Relaxed structures: Im-3m W(110) on P42/mnm MgF2(100)

2 cells of W(110) on 1 of MgF2(100), with [001] along [001]; the film is strained by +2.7% and −4.2% in the plane and +0.8% along its normal. The learned potential PET-MAD placed the film on the substrate, for up to three pairs of terminations. DFT then relaxed up to 6 Å on each side of the interface, with the rest of the substrate held and the rest of the film rigid, and the same atoms of each slab alone.

The interface (F16Mg8W12), relaxed in r2SCAN+rVV10:
36
Lattice="3.0267 0 0 0 4.5863 0 0 0 44.8" pbc="T T F"
F 3.026 1.638 6.824
Mg 1.513 2.237 7.806
F 3.026 3.308 8.653
F 1.513 0.953 9.266
Mg 3.026 0.003 10.144
F 1.513 3.659 11.032
F 0 1.375 11.553
Mg 1.513 2.293 12.454
F 0 3.198 13.359
F 1.513 0.905 13.842
Mg 0 0 14.747
F 1.513 3.682 15.652
F 0 1.388 16.135
Mg 1.513 2.293 17.04
F 0 3.198 17.945
F 1.513 0.905 18.428
Mg 0 0 19.333
F 1.513 3.656 20.211
F 0 1.354 20.783
Mg 1.513 2.318 21.646
F 3.026 3.3 22.467
F 1.513 1.024 23.158
Mg 3.026 0.003 23.956
F 1.513 3.559 24.669
W 1.513 3.881 26.863
W 3.026 1.58 26.992
W 1.513 1.602 29.128
W 3.026 3.897 29.127
W 3.026 1.606 31.381
W 1.513 3.897 31.38
W 1.514 1.607 33.637
W 0 3.9 33.637
W 0.003 1.605 35.879
W 1.516 3.898 35.879
W 1.521 1.604 38.057
W 0.007 3.897 38.057

The strained slab of Im-3m W(110) alone (W12), relaxed in r2SCAN+rVV10:
12
Lattice="3.0267 0 0 0 4.5863 0 0 0 25.6" pbc="T T F"
W 0.002 1.699 7.233
W 1.515 3.993 7.233
W 1.513 1.7 9.416
W 0 3.993 9.416
W 3.026 1.701 11.674
W 1.512 3.994 11.675
W 1.512 1.702 13.93
W 3.025 3.995 13.93
W 0.002 1.699 16.172
W 1.515 3.993 16.172
W 1.519 1.698 18.35
W 0.006 3.991 18.35
